Relaxed structures from a DFT study of As on Al's site in GaAl7N8 (Cm)

They can include metastable forms and reference structures, such as a clean host or a free molecule. Learned potentials proposed many of the starting structures, and made any amorphous part.

A periodic cell (Al27AsGa4N32, charge -1, atomic moments summing to 0.6 μB), relaxed in r2SCAN:
64
Lattice="-5.0094 -6.2314 -5.3961 5.0094 -6.2314 5.3961 -5.0098 -6.2314 5.3975" pbc="T T T"
Al -5.056 -7.806 -2.729
N -4.378 -9.33 -1.866
Al -2.472 -9.334 -1.841
N -4.845 -6.238 -1.795
Al -2.483 -3.103 -1.823
As -2.655 -5.871 -1.666
N -6.96 -9.3 -0.063
Ga -5.013 -9.325 -0.033
N -1.888 -9.332 -0.026
N -1.882 -3.092 -0.019
N -1.848 -6.238 0.167
Al -7.481 -10.866 0.844
N -4.357 -10.92 0.847
Al -2.491 -10.884 0.85
N 0.631 -10.862 0.92
Al -2.494 -7.805 0.909
N 0.624 -7.827 0.912
N -4.397 -7.739 0.909
Al -2.507 -4.641 0.886
N 0.617 -4.612 0.908
N 0.626 -1.57 0.908
N -6.719 -10.64 2.504
N -6.793 -14.209 2.561
N -1.945 -14.046 2.641
Al -4.906 -10.865 2.644
N -1.953 -10.853 2.645
Al -4.981 -14.016 2.662
Al -0.068 -10.868 2.679
Al -5.015 -7.774 2.693
N -1.893 -7.782 2.696
Al 0.001 -7.771 2.679
Al -0.001 -4.653 2.678
N -1.897 -4.648 2.688
N -4.349 -12.446 3.525
N 0.615 -9.329 3.524
N -4.377 -6.214 3.542
N -4.4 -15.581 3.59
Al -2.521 -15.566 3.557
Al -2.414 -12.455 3.572
N -4.387 -9.307 3.591
Al -2.511 -9.323 3.574
Al -2.483 -6.214 3.569
N 0.59 -6.215 3.566
Al 2.495 -6.218 3.575
N -1.953 -9.354 5.349
Al -4.992 -15.566 5.377
Ga -4.942 -12.456 5.369
N -1.975 -12.447 5.432
Al -0.087 -12.449 5.428
Al -4.99 -9.326 5.378
Ga -0.007 -9.336 5.369
Ga -4.993 -6.218 5.382
N -1.898 -6.215 5.369
Al 0.007 -6.216 5.368
N 3.076 -6.215 5.369
Al -2.507 -14.017 6.305
Al -2.511 -10.877 6.306
N 0.6 -10.924 6.311
Al -2.48 -7.788 6.285
Al 2.509 -7.775 6.256
N 0.635 -7.742 6.261
N -1.901 -13.981 8.095
N -1.9 -10.924 8.093
Al -0.008 -10.887 8.091

A periodic cell (Al27AsGa4N32, charge +2), relaxed in HSE06:
64
Lattice="-5.0094 -6.2314 -5.3961 5.0094 -6.2314 5.3961 -5.0098 -6.2314 5.3975" pbc="T T T"
Al -5.022 -7.833 -2.719
Al -2.506 -9.387 -1.769
N -4.387 -9.345 -1.831
N -4.338 -6.231 -1.797
As -2.515 -6.229 -1.804
N -1.969 -6.231 -0.08
N -6.912 -12.461 0.003
N -6.968 -9.357 0.014
Ga -5.02 -9.351 0.005
N -1.904 -9.347 0.006
N -1.904 -3.113 0.006
Al -7.531 -10.92 0.863
N -4.402 -10.933 0.928
Al -2.501 -10.91 0.907
N 0.613 -10.878 0.922
N -4.394 -7.76 0.916
Al -2.517 -7.832 0.923
N 0.605 -7.815 0.918
Al -2.517 -4.628 0.922
N 0.605 -4.645 0.919
N 0.613 -1.583 0.922
Al -4.949 -14.016 2.707
N -1.892 -14.017 2.711
N -6.929 -13.948 2.748
N -6.927 -10.975 2.748
Al -4.947 -10.907 2.706
N -1.89 -10.906 2.712
Al -0.011 -10.859 2.678
Al -5.006 -7.786 2.706
N -1.9 -7.786 2.692
Al 0.003 -7.78 2.703
N -1.9 -4.674 2.691
Al 0.003 -4.681 2.703
N -4.42 -15.573 3.597
Al -2.51 -15.582 3.599
N -4.381 -12.462 3.565
Al -2.482 -12.462 3.601
N -4.42 -9.349 3.597
Al -2.509 -9.341 3.599
N 0.623 -9.346 3.565
Al 2.503 -9.304 3.627
N -4.389 -6.23 3.561
Al -2.493 -6.23 3.59
N 0.596 -6.23 3.598
Al 2.498 -6.23 3.59
Al -5.005 -15.577 5.398
Ga -4.951 -12.461 5.399
N -1.899 -12.461 5.397
Al -5.005 -9.347 5.397
N -1.958 -9.335 5.411
Ga -0.01 -9.34 5.402
Al 0.01 -6.23 5.395
N 3.05 -6.23 5.394
Ga 4.992 -6.23 5.386
Al -0.015 -12.462 5.453
Al -2.504 -14.022 6.305
Al -2.504 -10.901 6.305
N 0.615 -10.933 6.313
Al -2.521 -7.771 6.258
N 0.607 -7.758 6.324
Al 2.508 -7.782 6.303
N -1.899 -14.029 8.095
N -1.899 -10.894 8.095
Al 0.003 -10.905 8.103

A periodic cell (Al27AsGa4N32, charge +1, net moment 1 μB), relaxed in HSE06:
64
Lattice="-5.0094 -6.2314 -5.3961 5.0094 -6.2314 5.3961 -5.0098 -6.2314 5.3975" pbc="T T T"
Al -5.035 -7.822 -2.719
Al -2.498 -9.404 -1.798
N -4.388 -9.348 -1.846
N -4.464 -6.232 -1.791
As -2.504 -6.232 -1.834
N -6.915 -12.464 0.003
N -6.966 -9.336 -0.018
Ga -5.019 -9.348 -0.011
N -1.905 -9.349 -0.007
N -1.955 -6.232 0.008
N -1.905 -3.115 -0.007
Al -7.519 -10.894 0.858
N -4.393 -10.933 0.902
Al -2.502 -10.909 0.889
N 0.612 -10.877 0.916
N -4.401 -7.761 0.912
Al -2.516 -7.825 0.918
N 0.605 -7.821 0.911
Al -2.516 -4.64 0.918
N 0.605 -4.643 0.911
N 0.612 -1.588 0.916
N -6.876 -14.114 2.658
Al -4.961 -14.042 2.682
N -1.913 -14.024 2.69
Al -4.961 -10.886 2.682
N -1.912 -10.903 2.69
Al -0.025 -10.874 2.678
N -6.876 -10.813 2.659
Al -5.009 -7.784 2.699
N -1.9 -7.794 2.693
Al -0.001 -7.784 2.693
N -1.9 -4.671 2.692
Al -0.001 -4.68 2.693
N -4.405 -12.464 3.544
N 0.621 -9.348 3.55
N -4.41 -15.589 3.592
Al -2.512 -15.582 3.584
Al -2.493 -12.464 3.585
N -4.41 -9.339 3.592
Al -2.513 -9.345 3.584
Al 2.511 -9.292 3.599
N -4.382 -6.232 3.555
Al -2.487 -6.232 3.588
N 0.59 -6.232 3.588
Al 2.493 -6.232 3.584
Al -5.006 -15.579 5.387
Ga -4.974 -12.464 5.391
N -1.923 -12.464 5.389
Al -0.031 -12.464 5.434
N -1.957 -9.36 5.378
Al -5.006 -9.348 5.387
Ga -0.01 -9.348 5.385
Al 0.005 -6.232 5.388
N 3.057 -6.232 5.383
Al -2.508 -14.019 6.296
Al -2.508 -10.909 6.296
N 0.608 -10.935 6.308
Al -2.51 -7.802 6.254
N 0.617 -7.763 6.298
Al 2.508 -7.786 6.285
N -1.9 -14.002 8.085
N -1.9 -10.925 8.085
Al 0 -10.912 8.095
Ga -0.006 -12.464 10.781

A periodic cell (Al27AsGa4N32), relaxed in HSE06:
64
Lattice="-5.0094 -6.2314 -5.3961 5.0094 -6.2314 5.3961 -5.0098 -6.2314 5.3975" pbc="T T T"
Ga -5.005 -6.232 -5.392
Al -5.127 -7.808 -2.714
N -4.373 -9.318 -1.857
Al -7.539 -9.392 -1.81
Al -2.47 -9.334 -1.81
As -2.498 -6.233 -1.845
Al -2.47 -3.13 -1.809
N -1.843 -6.232 -0.055
N -6.962 -9.352 -0.003
Ga -5.01 -9.329 -0.02
N -1.899 -9.331 -0.026
N -1.899 -3.133 -0.026
Al -7.492 -10.915 0.897
N -4.4 -10.93 0.871
Al -2.522 -10.885 0.856
N 0.629 -10.885 0.942
Al -2.482 -7.794 0.89
N 0.599 -7.847 0.922
N -4.381 -7.74 0.902
Al -2.482 -4.671 0.89
N 0.599 -4.618 0.922
N 0.629 -1.58 0.942
N -2.008 -14.139 2.627
N -2.008 -10.788 2.627
N -6.768 -14.003 2.695
Al -4.85 -14.013 2.696
N -6.768 -10.925 2.695
Al -4.85 -10.915 2.696
Al -0.118 -10.888 2.682
Al -5.005 -7.784 2.69
N -1.892 -7.767 2.686
Al 0.008 -7.798 2.696
N -1.892 -4.697 2.686
Al 0.008 -4.667 2.696
N 0.636 -9.378 3.54
N -4.415 -15.611 3.604
N -4.255 -12.464 3.55
Al -2.236 -12.464 3.591
N -0.211 -12.464 3.603
N -4.415 -9.316 3.605
Al -2.53 -9.304 3.586
N -4.39 -6.232 3.557
Al -2.493 -6.232 3.587
N 0.604 -6.232 3.578
Al 2.508 -6.232 3.579
Al -5.004 -15.594 5.396
Ga -4.876 -12.464 5.364
Al -0.123 -12.464 5.427
Ga 0 -9.368 5.377
Al -5.004 -9.333 5.396
N -1.953 -9.344 5.393
N -1.905 -6.232 5.389
Al 0.004 -6.232 5.375
N 3.063 -6.232 5.383
N -2.014 -12.464 5.527
Al -2.53 -14.04 6.325
N 0.628 -10.957 6.298
Al -2.53 -10.887 6.325
Al -2.482 -7.781 6.292
N 0.609 -7.766 6.267
Al 2.488 -7.811 6.252
N -1.895 -14.038 8.105
N -1.895 -10.89 8.105
Al 0.005 -10.912 8.086

A periodic cell (Al27AsGa4N32, charge -1, net moment 1 μB), relaxed in HSE06:
64
Lattice="-5.0094 -6.2314 -5.3961 5.0094 -6.2314 5.3961 -5.0098 -6.2314 5.3975" pbc="T T T"
Al -5.123 -7.807 -2.689
N -4.406 -9.343 -1.848
Al -2.498 -9.33 -1.786
Al -2.47 -3.128 -1.825
As -2.638 -6.54 -1.662
N -6.92 -12.454 0.002
N -1.947 -12.46 0.001
Ga 0.004 -12.456 0.019
N -6.975 -9.326 -0.03
Ga -5.031 -9.335 -0.003
N -1.895 -9.343 -0.005
N -1.902 -3.126 -0.014
Al 0.004 -3.098 0.013
N -1.822 -6.249 0.064
Al -7.492 -10.886 0.925
N -4.392 -10.93 0.875
Al -2.523 -10.886 0.878
N 0.617 -10.874 0.937
Al -2.51 -7.806 0.907
N 0.601 -7.841 0.932
N -4.415 -7.749 0.938
Al -2.486 -4.672 0.894
N 0.601 -4.613 0.938
N 0.628 -1.574 0.962
N -2.004 -14.114 2.634
N -1.992 -10.784 2.64
N -6.771 -10.731 2.597
N -6.74 -14.105 2.659
Al -4.861 -14.006 2.695
Al -4.944 -10.888 2.695
Al -0.095 -10.869 2.687
Al -5.03 -7.787 2.72
N -1.904 -7.774 2.708
Al -0.005 -7.793 2.703
N -1.907 -4.691 2.694
Al -0.012 -4.673 2.703
N -4.279 -12.444 3.548
N -4.411 -15.604 3.607
Al -2.532 -15.609 3.583
Al -2.256 -12.442 3.593
N -0.183 -12.441 3.61
N 0.624 -9.356 3.553
N -4.409 -9.307 3.631
Al -2.536 -9.309 3.6
N -4.396 -6.227 3.572
Al -2.501 -6.231 3.599
N 0.586 -6.229 3.589
Al 2.492 -6.217 3.598
Al -5.003 -15.587 5.4
Ga -4.886 -12.455 5.369
Al -0.126 -12.47 5.441
Ga -0.005 -9.363 5.382
N -1.955 -9.346 5.402
Al -0.005 -6.224 5.388
N -2.017 -12.455 5.523
Al -2.529 -14.037 6.338
N 0.618 -10.955 6.309
Al -2.532 -10.881 6.343
Al -2.476 -7.776 6.306
N 0.614 -7.761 6.268
Al 2.488 -7.806 6.256
N -1.913 -13.989 8.124
N -1.906 -10.893 8.124
Al -0.007 -10.907 8.101

A periodic cell (Al27AsGa4N32, charge -2), relaxed in HSE06:
64
Lattice="-5.0094 -6.2314 -5.3961 5.0094 -6.2314 5.3961 -5.0098 -6.2314 5.3975" pbc="T T T"
Ga -4.995 -6.229 -5.373
Al -5.12 -7.827 -2.673
N -4.444 -9.381 -1.845
Al -2.528 -9.264 -1.759
Al -2.459 -3.116 -1.84
As -2.728 -6.669 -1.601
N -6.989 -9.309 -0.064
N -1.935 -12.462 0.004
N -1.872 -9.368 0.012
Ga -5.049 -9.348 0.008
N -1.898 -3.125 -0.018
Al 0.009 -3.102 0.019
N -1.815 -6.238 0.111
Al -7.477 -10.871 0.924
N -4.361 -10.942 0.861
Al -2.501 -10.892 0.884
N 0.63 -10.881 0.941
Al -2.531 -7.805 0.855
N 0.61 -7.843 0.928
Al -2.489 -4.677 0.883
N 0.606 -4.615 0.941
N -4.443 -7.768 0.965
N 0.632 -1.578 0.973
N -6.69 -10.552 2.496
N -6.718 -14.147 2.611
N -2.003 -14.108 2.623
N -1.972 -10.795 2.649
Al -4.873 -14.004 2.684
Al -4.94 -10.863 2.681
Al -0.063 -10.892 2.699
Al -5.048 -7.803 2.737
N -1.909 -7.782 2.693
Al -0.014 -7.8 2.692
N -1.92 -4.693 2.687
Al -0.028 -4.691 2.697
N -4.283 -12.439 3.541
N -4.407 -15.601 3.606
Al -2.534 -15.605 3.565
N -0.187 -12.459 3.628
Al -2.259 -12.445 3.601
N 0.627 -9.36 3.552
Al -2.52 -9.31 3.596
N -4.401 -6.226 3.572
Al -2.505 -6.238 3.584
N 0.576 -6.239 3.586
Al 2.483 -6.19 3.606
N -4.382 -9.3 3.655
Al -4.994 -15.593 5.402
Ga -4.903 -12.452 5.363
Ga -0.004 -9.364 5.383
N -1.948 -9.347 5.396
N -1.909 -6.219 5.386
Al -0.004 -6.225 5.386
Al -0.132 -12.486 5.459
N -2.021 -12.447 5.532
Al 2.497 -7.805 6.248
Al -2.521 -14.037 6.347
N 0.61 -10.959 6.315
Al -2.467 -7.771 6.309
N 0.629 -7.762 6.256
Al -2.528 -10.871 6.359
N -1.927 -13.945 8.14
N -1.922 -10.87 8.143
Al -0.025 -10.897 8.11

A periodic cell (Al27AsGa4N32, charge -3, net moment 1 μB), relaxed in HSE06:
64
Lattice="-5.0094 -6.2314 -5.3961 5.0094 -6.2314 5.3961 -5.0098 -6.2314 5.3975" pbc="T T T"
Ga -5.002 -6.238 -5.379
Al -5.026 -7.805 -2.652
As -2.848 -6.736 -1.987
Al -7.519 -9.357 -1.796
N -4.463 -9.431 -1.829
Al -2.543 -9.27 -1.783
Al -2.465 -3.113 -1.819
N -1.939 -12.453 0.004
Ga -5.058 -9.362 0.016
N -6.992 -9.324 -0.023
N -1.891 -9.342 -0.002
N -1.91 -3.125 -0.003
Al -0.01 -3.131 0.005
N -1.812 -6.202 0.276
N -4.366 -10.952 0.87
Al -2.508 -10.88 0.874
N 0.605 -10.878 0.933
N 0.61 -7.853 0.937
Al -2.519 -7.765 0.859
Al -2.502 -4.675 0.921
N 0.613 -4.619 0.942
N 0.589 -1.612 0.914
Al -7.497 -10.912 0.968
N -4.435 -7.77 0.953
N -6.647 -14.291 2.514
N -6.682 -10.531 2.515
N -1.96 -14.097 2.649
N -1.98 -10.8 2.635
Al -4.853 -14.02 2.683
Al -4.941 -10.88 2.691
Al -0.072 -10.881 2.696
Al -5.045 -7.81 2.731
N -1.918 -7.798 2.717
Al -0.027 -7.806 2.692
N -1.932 -4.671 2.733
Al -0.049 -4.709 2.69
N -4.382 -15.603 3.624
N -4.286 -12.451 3.556
Al -2.244 -12.445 3.62
N 0.624 -9.358 3.557
N -4.386 -9.313 3.644
Al -2.528 -9.324 3.595
N 0.568 -6.254 3.586
N -4.402 -6.23 3.567
Al -2.505 -6.237 3.587
Al 2.473 -6.2 3.611
N -0.19 -12.41 3.668
Al -5.004 -15.582 5.399
Ga -4.974 -12.46 5.374
N -1.955 -9.366 5.376
Ga -0.014 -9.353 5.394
N -1.906 -6.23 5.387
Al -0.003 -6.235 5.39
Al -0.11 -12.466 5.48
N -2.011 -12.46 5.552
N 0.594 -10.934 6.343
Al -2.501 -7.781 6.303
N 0.662 -7.758 6.255
Al 2.528 -7.8 6.272
Al -2.527 -14.043 6.36
Al -2.529 -10.879 6.361
Al -0.03 -10.887 8.127
N -1.924 -13.949 8.152
N -1.926 -10.895 8.152

A periodic cell (Al27AsGa4N32, charge -4), relaxed in HSE06:
64
Lattice="-5.0094 -6.2314 -5.3961 5.0094 -6.2314 5.3961 -5.0098 -6.2314 5.3975" pbc="T T T"
Al -5.054 -7.843 -2.7
N -4.409 -9.385 -1.826
Al -2.515 -9.368 -1.773
N -5.045 -6.311 -1.744
N -6.999 -9.294 -0.171
N -1.954 -12.465 0.014
Ga -5.079 -9.389 0.025
N -1.914 -9.378 0.015
N -1.904 -3.127 -0.021
N -1.818 -6.321 0.356
Al -7.505 -10.898 0.842
Al -2.483 -4.733 0.849
N -4.358 -10.978 0.878
Al -2.493 -10.913 0.932
N 0.59 -10.874 0.874
N 0.638 -7.883 0.948
N 0.616 -4.634 0.946
N 0.614 -1.597 0.919
N -4.416 -7.814 0.958
Al -2.501 -7.843 0.951
N -6.636 -10.051 2.233
N -6.856 -14.266 2.647
N -1.939 -14.111 2.592
Al -5.028 -13.958 2.717
Al -5.026 -10.966 2.693
Al 0.067 -10.971 2.712
N -1.886 -10.861 2.679
Al -5.078 -7.875 2.724
Al -0.026 -7.812 2.691
N -1.94 -4.662 2.682
Al -0.052 -4.686 2.691
N -1.911 -7.87 2.756
As -7.192 -12.015 2.97
Al -2.568 -15.576 3.506
N -4.401 -6.263 3.533
Al -2.502 -6.259 3.517
N -4.443 -15.594 3.58
N -4.169 -12.503 3.603
Al -2.199 -12.504 3.635
Al -2.512 -9.395 3.631
N 0.616 -9.354 3.57
Al 2.512 -9.273 3.576
N 0.554 -6.234 3.591
Al 2.45 -6.169 3.633
N -4.379 -9.373 3.65
N -1.912 -6.243 5.27
Al -5.017 -15.581 5.382
Ga -4.993 -12.497 5.373
Al -5 -9.368 5.404
N -1.962 -9.367 5.419
Ga -0.029 -9.372 5.404
Ga -5.008 -6.247 5.384
Al -0.038 -6.241 5.395
Al -0.049 -12.509 5.458
N -1.944 -12.48 5.554
N 0.613 -10.958 6.323
N 0.598 -7.765 6.287
Al 2.48 -7.811 6.261
Al -2.489 -14.091 6.367
Al -2.518 -10.91 6.355
Al -2.489 -7.726 6.353
N -1.914 -10.918 8.142
Al -0.025 -10.916 8.1
N -1.935 -13.856 8.177

A periodic cell (Al27AsGa4N32, charge +2), relaxed in DD-RSH-CAM:
64
Lattice="-5.0094 -6.2314 -5.3961 5.0094 -6.2314 5.3961 -5.0098 -6.2314 5.3975" pbc="T T T"
Al -5.02 -7.835 -2.719
Al -2.507 -9.386 -1.769
N -4.386 -9.346 -1.833
N -4.332 -6.231 -1.797
As -2.514 -6.229 -1.805
N -1.972 -6.231 -0.086
N -6.915 -12.461 0.002
Al -5.001 -12.461 0.001
N -6.97 -9.358 0.014
Ga -5.02 -9.352 0.006
N -1.906 -9.347 0.007
N -1.906 -3.113 0.006
Al -7.532 -10.92 0.863
N -4.401 -10.935 0.93
Al -2.501 -10.911 0.908
N 0.613 -10.875 0.922
N -4.394 -7.758 0.918
Al -2.518 -7.832 0.922
N 0.606 -7.817 0.919
Al -2.518 -4.629 0.921
N 0.606 -4.643 0.919
N 0.613 -1.585 0.922
Al -4.948 -14.014 2.707
N -1.89 -14.017 2.711
N -6.93 -13.944 2.749
N -6.928 -10.978 2.75
Al -4.947 -10.909 2.707
N -1.888 -10.906 2.712
Al -0.009 -10.858 2.677
Al -5.006 -7.787 2.706
N -1.9 -7.787 2.69
Al 0.003 -7.78 2.702
N -1.901 -4.673 2.689
Al 0.002 -4.681 2.702
N -4.42 -15.572 3.596
Al -2.51 -15.582 3.598
N -4.377 -12.462 3.564
Al -2.479 -12.462 3.601
N -4.419 -9.351 3.596
Al -2.509 -9.341 3.599
N 0.624 -9.345 3.563
Al 2.503 -9.305 3.627
N -4.388 -6.23 3.558
Al -2.493 -6.23 3.588
N 0.595 -6.23 3.598
Al 2.497 -6.23 3.591
Al -5.006 -15.576 5.398
Ga -4.949 -12.461 5.398
N -1.899 -12.461 5.398
Al -5.006 -9.348 5.398
N -1.96 -9.334 5.411
Ga -0.009 -9.339 5.402
N 3.048 -6.23 5.394
Ga 4.993 -6.23 5.386
Al -0.014 -12.462 5.454
Al -2.504 -14.024 6.306
Al -2.504 -10.899 6.306
N 0.615 -10.934 6.314
Al -2.523 -7.771 6.258
N 0.607 -7.756 6.327
Al 2.507 -7.781 6.303
N -1.899 -14.03 8.096
N -1.9 -10.893 8.096
Al 0.003 -10.905 8.103

A periodic cell (Al27AsGa4N32, charge +1, net moment 1 μB), relaxed in DD-RSH-CAM:
64
Lattice="-5.0094 -6.2314 -5.3961 5.0094 -6.2314 5.3961 -5.0098 -6.2314 5.3975" pbc="T T T"
Al -5.028 -7.825 -2.715
As -2.511 -6.232 -1.853
Al -7.519 -9.352 -1.814
N -4.388 -9.353 -1.845
Al -2.499 -9.415 -1.795
N -4.446 -6.232 -1.783
N -6.915 -12.464 0.005
N -1.905 -9.353 -0.005
N -6.968 -9.339 -0.02
Ga -5.019 -9.349 -0.008
N -1.976 -6.232 -0.037
N -1.905 -3.111 -0.005
Al -7.517 -10.891 0.864
N -4.391 -10.934 0.906
Al -2.501 -10.911 0.894
N 0.615 -10.877 0.92
N -4.402 -7.759 0.915
Al -2.52 -7.824 0.909
N 0.601 -7.818 0.908
Al -2.519 -4.64 0.91
N 0.601 -4.647 0.908
N 0.615 -1.588 0.92
N -6.873 -14.134 2.667
Al -4.96 -14.047 2.683
N -1.905 -14.023 2.693
Al -4.96 -10.88 2.683
N -1.905 -10.904 2.693
Al -0.019 -10.871 2.681
N -6.874 -10.794 2.667
Al -5.01 -7.784 2.7
N -1.901 -7.789 2.684
Al -0.001 -7.785 2.69
N -1.901 -4.675 2.685
Al -0.001 -4.68 2.691
N -4.405 -12.464 3.538
N -4.407 -15.591 3.594
Al -2.493 -12.464 3.586
N -4.407 -9.336 3.594
Al -2.51 -9.343 3.582
N 0.621 -9.343 3.552
Al 2.51 -9.281 3.601
N -4.384 -6.232 3.556
Al -2.491 -6.232 3.588
N 0.585 -6.232 3.589
Al 2.49 -6.232 3.586
Al -5.005 -15.582 5.39
Ga -4.978 -12.464 5.381
N -1.923 -12.464 5.389
Al -0.032 -12.464 5.438
N -1.958 -9.357 5.376
Al -5.004 -9.346 5.39
Ga -0.009 -9.347 5.388
Al 0.007 -6.232 5.392
N 3.055 -6.232 5.385
Al -2.511 -14.02 6.295
Al -2.51 -10.907 6.295
N 0.607 -10.937 6.311
Al -2.508 -7.805 6.26
N 0.618 -7.762 6.302
Al 2.508 -7.784 6.291
N -1.901 -13.996 8.084
N -1.901 -10.931 8.084
Al 0 -10.912 8.096
Ga -0.005 -12.464 10.784

A periodic cell (Al27AsGa4N32), relaxed in DD-RSH-CAM:
64
Lattice="-5.0094 -6.2314 -5.3961 5.0094 -6.2314 5.3961 -5.0098 -6.2314 5.3975" pbc="T T T"
Ga -5.005 -6.232 -5.391
Al -5.128 -7.806 -2.712
N -4.373 -9.317 -1.858
Al -7.541 -9.392 -1.812
Al -2.472 -9.334 -1.807
As -2.496 -6.232 -1.846
Al -2.472 -3.132 -1.807
N -1.833 -6.232 -0.06
N -6.961 -9.354 -0.003
Ga -5.008 -9.326 -0.022
N -1.897 -9.33 -0.024
N -1.897 -3.134 -0.024
Al -7.497 -10.915 0.895
N -4.402 -10.928 0.869
Al -2.525 -10.886 0.858
N 0.626 -10.887 0.943
Al -2.488 -7.792 0.889
N 0.597 -7.846 0.923
N -4.386 -7.739 0.903
Al -2.488 -4.673 0.888
N 0.597 -4.619 0.923
N 0.626 -1.578 0.944
N -2.007 -14.143 2.625
N -2.007 -10.785 2.625
N -6.76 -13.999 2.696
Al -4.842 -14.01 2.694
N -6.76 -10.929 2.695
Al -4.842 -10.918 2.694
Al -0.118 -10.889 2.685
Al -5.003 -7.781 2.691
N -1.891 -7.766 2.684
Al 0.009 -7.801 2.694
N -1.892 -4.699 2.684
Al 0.009 -4.663 2.694
N -4.25 -12.464 3.547
N 0.637 -9.379 3.539
N -4.417 -15.611 3.603
Al -2.23 -12.464 3.592
N -0.233 -12.464 3.603
N -4.417 -9.316 3.603
Al -2.531 -9.304 3.585
N -4.389 -6.232 3.56
Al -2.494 -6.232 3.585
N 0.601 -6.232 3.575
Al 2.506 -6.232 3.581
Al -5 -15.595 5.399
Ga -4.865 -12.464 5.36
Al -0.124 -12.464 5.424
Ga 0.002 -9.369 5.374
Al -5 -9.332 5.399
N -1.952 -9.342 5.394
N -1.902 -6.232 5.39
Al 0.01 -6.232 5.375
N 3.062 -6.232 5.384
N -2.016 -12.464 5.536
Al -2.534 -14.043 6.327
N 0.623 -10.957 6.3
Al -2.534 -10.885 6.327
Al -2.487 -7.781 6.291
N 0.607 -7.768 6.265
Al 2.484 -7.81 6.254
N -1.894 -14.04 8.106
N -1.894 -10.888 8.106
Al 0.007 -10.915 8.087

A periodic cell (Al27AsGa4N32, charge -1, net moment 1 μB), relaxed in DD-RSH-CAM:
64
Lattice="-5.0094 -6.2314 -5.3961 5.0094 -6.2314 5.3961 -5.0098 -6.2314 5.3975" pbc="T T T"
Ga -5.004 -6.224 -5.376
Al -5.125 -7.804 -2.687
N -4.406 -9.342 -1.85
Al -2.498 -9.333 -1.785
Al -2.47 -3.125 -1.828
As -2.62 -6.546 -1.658
N -6.919 -12.454 0.004
N -1.949 -12.461 0.002
N -6.978 -9.325 -0.034
Ga -5.03 -9.335 -0.004
N -1.896 -9.344 -0.004
N -1.902 -3.128 -0.015
Al 0.005 -3.099 0.013
N -1.82 -6.255 0.061
Al -7.493 -10.882 0.924
N -4.39 -10.931 0.876
Al -2.524 -10.887 0.879
N 0.616 -10.872 0.939
Al -2.512 -7.807 0.908
N 0.603 -7.843 0.933
N -4.417 -7.747 0.939
Al -2.486 -4.676 0.892
N 0.602 -4.612 0.939
N 0.627 -1.575 0.964
N -2.004 -14.116 2.632
N -1.993 -10.781 2.639
N -6.766 -10.719 2.589
N -6.739 -14.105 2.666
Al -4.86 -14.007 2.694
Al -4.942 -10.886 2.692
Al -0.099 -10.871 2.689
Al -5.029 -7.785 2.72
N -1.904 -7.774 2.708
Al -0.005 -7.794 2.703
N -1.907 -4.692 2.692
Al -0.012 -4.672 2.702
N -4.281 -12.444 3.544
N -4.411 -15.605 3.606
Al -2.533 -15.609 3.581
Al -2.253 -12.442 3.591
N -0.197 -12.44 3.609
N 0.623 -9.357 3.551
N -4.408 -9.305 3.631
Al -2.536 -9.308 3.601
N -4.394 -6.227 3.571
Al -2.499 -6.231 3.599
N 0.586 -6.228 3.588
Al 2.492 -6.217 3.598
Al -5.002 -15.587 5.401
Ga -4.88 -12.456 5.371
Al -0.131 -12.47 5.437
Ga -0.003 -9.363 5.382
N -1.956 -9.345 5.405
Al -0.003 -6.224 5.389
N -2.02 -12.455 5.525
Al -2.529 -14.037 6.338
N 0.617 -10.958 6.309
Al -2.533 -10.881 6.343
Al -2.477 -7.776 6.308
N 0.615 -7.76 6.27
Al 2.487 -7.807 6.257
N -1.913 -13.986 8.124
N -1.906 -10.893 8.124
Al -0.006 -10.908 8.101

A periodic cell (Al27AsGa4N32, charge -2), relaxed in DD-RSH-CAM:
64
Lattice="-5.0094 -6.2314 -5.3961 5.0094 -6.2314 5.3961 -5.0098 -6.2314 5.3975" pbc="T T T"
Ga -4.993 -6.229 -5.372
Al -5.123 -7.825 -2.672
N -4.444 -9.38 -1.848
Al -2.528 -9.27 -1.758
Al -2.457 -3.112 -1.844
As -2.711 -6.678 -1.595
N -6.992 -9.306 -0.068
N -6.917 -12.45 -0.007
N -1.938 -12.463 0.005
N -1.872 -9.369 0.013
Ga -5.049 -9.347 0.007
N -1.899 -3.127 -0.019
Al 0.01 -3.102 0.019
N -1.815 -6.245 0.112
Al -7.476 -10.865 0.923
N -4.359 -10.942 0.86
Al -2.502 -10.893 0.885
N 0.629 -10.879 0.943
Al -2.532 -7.807 0.859
N 0.611 -7.845 0.93
Al -2.488 -4.681 0.883
N 0.607 -4.613 0.942
N -4.444 -7.764 0.965
N 0.632 -1.579 0.975
N -6.685 -10.537 2.487
N -6.718 -14.151 2.616
N -2.003 -14.11 2.622
N -1.974 -10.793 2.648
Al -4.874 -14.005 2.683
Al -4.941 -10.858 2.677
Al -0.068 -10.893 2.7
Al -5.048 -7.8 2.736
N -1.909 -7.782 2.696
Al -0.013 -7.801 2.692
N -1.92 -4.693 2.687
Al -0.028 -4.689 2.697
N -4.288 -12.438 3.537
N 0.627 -9.36 3.549
N -4.407 -15.602 3.606
Al -2.536 -15.605 3.564
N -0.197 -12.459 3.627
Al -2.258 -12.445 3.598
Al -2.522 -9.31 3.598
N -4.399 -6.226 3.571
Al -2.504 -6.238 3.586
N 0.576 -6.238 3.586
Al 2.483 -6.191 3.606
N -4.382 -9.298 3.654
Al -4.995 -15.593 5.404
Ga -4.899 -12.453 5.366
Ga -0.002 -9.364 5.382
N -1.95 -9.347 5.398
Al -0.002 -6.225 5.386
Al -0.137 -12.486 5.456
N -2.024 -12.447 5.531
Al 2.496 -7.807 6.249
Al -2.522 -14.036 6.346
N 0.61 -10.962 6.315
Al -2.466 -7.773 6.312
N 0.63 -7.76 6.258
Al -2.529 -10.872 6.359
N -1.926 -13.942 8.139
N -1.92 -10.873 8.142
Al -0.024 -10.899 8.109
